Relaxed structures from a DFT study of the etch step CF4(g) → CF2 (on 1 O) + 2 F (each on 1 Ti) (CF4 breaking its C-F bond) on bare tetragonal SrTiO3(001), TiO2-ended

They can include metastable forms and reference structures, such as a clean host or a free molecule. Learned potentials proposed many of the starting structures, and made any amorphous part.

A slab (CF4O64Sr16Ti24), relaxed in r2SCAN+rVV10 with the first 40 atoms held:
109
Lattice="11.0046 0 0 0 11.0046 0 0 0 25" pbc="T T F"
O 1.368 1.44 6.019
O 4.113 1.425 6.011
O 6.871 1.44 6.019
O 9.615 1.425 6.011
O 1.376 4.192 6.007
O 4.133 4.176 6
O 6.878 4.192 6.007
O 9.636 4.176 6
O 1.368 6.943 6.019
O 4.113 6.928 6.011
O 6.871 6.943 6.019
O 9.615 6.928 6.011
O 1.376 9.694 6.007
O 4.133 9.679 6
O 6.878 9.694 6.007
O 9.636 9.679 6
Ti 2.747 2.672 6.094
Ti 8.249 2.672 6.094
Ti 5.495 5.42 6.092
Ti 10.997 5.42 6.092
Ti 2.747 8.175 6.094
Ti 8.249 8.175 6.094
Ti 5.495 10.922 6.092
Ti 10.997 10.922 6.092
Sr -0.001 2.709 7.84
Sr 5.502 2.709 7.84
Sr 2.739 5.46 7.839
Sr 8.241 5.46 7.839
Sr -0.001 8.211 7.84
Sr 5.502 8.211 7.84
Sr 2.739 10.963 7.839
Sr 8.241 10.963 7.839
O 5.492 0.015 7.94
O 10.994 0.015 7.94
O 2.755 2.787 7.94
O 8.258 2.787 7.94
O 5.492 5.518 7.94
O 10.994 5.518 7.94
O 2.755 8.29 7.94
O 8.258 8.29 7.94
O 1.495 1.288 9.878
O 6.999 1.29 9.88
O 4.249 1.528 9.889
O 9.75 1.531 9.892
Ti 2.745 2.669 9.902
Ti 8.247 2.67 9.894
O 1.254 4.042 9.903
O 6.757 4.042 9.899
O 4.006 4.281 9.914
O 9.507 4.282 9.91
Ti 5.478 5.424 9.894
Ti 10.98 5.425 9.894
O 1.496 6.791 9.878
O 7 6.792 9.877
O 4.248 7.033 9.887
O 9.751 7.035 9.888
Ti 2.746 8.171 9.894
Ti 8.248 8.173 9.893
O 1.254 9.543 9.901
O 6.757 9.543 9.896
O 4.004 9.783 9.913
O 9.507 9.785 9.91
Ti 5.477 10.926 9.894
Ti 10.981 10.927 9.894
O 5.523 0.021 11.849
O 0.009 5.535 11.849
O 5.522 5.539 11.848
O 8.258 8.254 11.85
O 0.015 0.025 11.852
O 2.756 2.739 11.851
O 8.258 2.753 11.852
Sr 8.22 5.48 11.948
O 2.757 8.245 11.852
Sr 5.476 8.236 11.949
Sr 10.979 8.236 11.949
Sr 8.22 10.982 11.95
Sr 5.471 2.731 11.951
Sr 10.98 2.733 11.951
Sr 2.718 5.473 11.952
Sr 2.719 10.983 11.952
Ti 2.664 2.736 13.714
Ti 8.174 2.742 13.697
O 4.184 4.131 13.749
Ti 5.427 5.498 13.691
Ti 10.923 5.499 13.693
Ti 2.673 8.241 13.698
Ti 8.174 8.243 13.697
Ti 5.424 10.997 13.694
Ti 10.924 10.996 13.697
O 1.42 1.382 13.796
O 4.173 1.363 13.778
O 6.924 1.386 13.792
O 9.673 1.368 13.789
O 1.426 4.128 13.759
O 6.932 4.132 13.782
O 9.686 4.126 13.773
O 1.422 6.883 13.799
O 4.172 6.869 13.8
O 6.925 6.889 13.79
O 9.672 6.872 13.789
O 1.433 9.631 13.779
O 4.186 9.624 13.768
O 6.937 9.634 13.781
O 9.689 9.626 13.771
F 2.906 2.926 16.121
F 2.794 5.083 16.377
F 4.666 4.057 16.715
C 3.355 3.988 16.829
F 3.025 3.792 18.092

A slab (CF4O64Sr16Ti24), relaxed in r2SCAN+rVV10 with the first 40 atoms held:
109
Lattice="11.0046 0 0 0 11.0046 0 0 0 25" pbc="T T F"
O 1.368 1.44 6.019
O 4.113 1.425 6.011
O 6.871 1.44 6.019
O 9.615 1.425 6.011
O 1.376 4.192 6.007
O 4.133 4.176 6
O 6.878 4.192 6.007
O 9.636 4.176 6
O 1.368 6.943 6.019
O 4.113 6.928 6.011
O 6.871 6.943 6.019
O 9.615 6.928 6.011
O 1.376 9.694 6.007
O 4.133 9.679 6
O 6.878 9.694 6.007
O 9.636 9.679 6
Ti 2.747 2.672 6.094
Ti 8.249 2.672 6.094
Ti 5.495 5.42 6.092
Ti 10.997 5.42 6.092
Ti 2.747 8.175 6.094
Ti 8.249 8.175 6.094
Ti 5.495 10.922 6.092
Ti 10.997 10.922 6.092
Sr -0.001 2.709 7.84
Sr 5.502 2.709 7.84
Sr 2.739 5.46 7.839
Sr 8.241 5.46 7.839
Sr -0.001 8.211 7.84
Sr 5.502 8.211 7.84
Sr 2.739 10.963 7.839
Sr 8.241 10.963 7.839
O 5.492 0.015 7.94
O 10.994 0.015 7.94
O 2.755 2.787 7.94
O 8.258 2.787 7.94
O 5.492 5.518 7.94
O 10.994 5.518 7.94
O 2.755 8.29 7.94
O 8.258 8.29 7.94
O 1.497 1.288 9.885
O 7.001 1.289 9.886
O 4.252 1.53 9.884
O 9.752 1.532 9.888
Ti 2.749 2.669 9.902
Ti 8.25 2.67 9.894
O 1.253 4.041 9.908
O 6.756 4.041 9.902
O 4.004 4.284 9.907
O 9.505 4.284 9.905
Ti 5.478 5.423 9.894
Ti 10.979 5.424 9.894
O 1.496 6.791 9.881
O 6.999 6.792 9.88
O 4.247 7.034 9.89
O 9.75 7.036 9.887
Ti 2.746 8.171 9.894
Ti 8.248 8.173 9.893
O 1.253 9.543 9.9
O 6.755 9.544 9.899
O 4.003 9.784 9.911
O 9.505 9.786 9.907
Ti 5.476 10.927 9.894
Ti 10.98 10.926 9.894
O 2.777 2.742 11.849
O 0.001 5.535 11.848
O 5.517 5.531 11.849
O 0.006 0.02 11.85
O 5.513 0.025 11.851
O 8.27 2.754 11.853
Sr 2.718 5.473 11.949
Sr 8.22 5.479 11.949
Sr 5.476 8.234 11.949
Sr 10.978 8.235 11.947
O 2.754 8.25 11.852
O 8.26 8.254 11.85
Sr 8.22 10.982 11.95
Sr 5.476 2.73 11.953
Sr 10.984 2.732 11.955
Sr 2.718 10.981 11.952
Ti 2.675 2.734 13.71
Ti 8.177 2.742 13.698
O 1.427 4.124 13.745
Ti 5.423 5.495 13.694
Ti 10.923 5.501 13.693
Ti 2.673 8.24 13.698
Ti 8.174 8.243 13.697
Ti 5.424 10.995 13.697
Ti 10.923 10.994 13.695
O 1.422 1.381 13.772
O 4.173 1.365 13.796
O 6.926 1.387 13.785
O 9.676 1.367 13.799
O 4.188 4.127 13.764
O 6.936 4.132 13.777
O 9.691 4.125 13.786
O 1.42 6.882 13.795
O 4.169 6.87 13.791
O 6.923 6.89 13.788
O 9.67 6.872 13.79
O 1.432 9.631 13.781
O 4.185 9.624 13.771
O 6.934 9.635 13.779
O 9.687 9.624 13.773
F 2.578 2.926 16.149
F 0.423 2.777 16.394
F 1.406 4.681 16.677
C 1.503 3.376 16.834
F 1.695 3.094 18.109
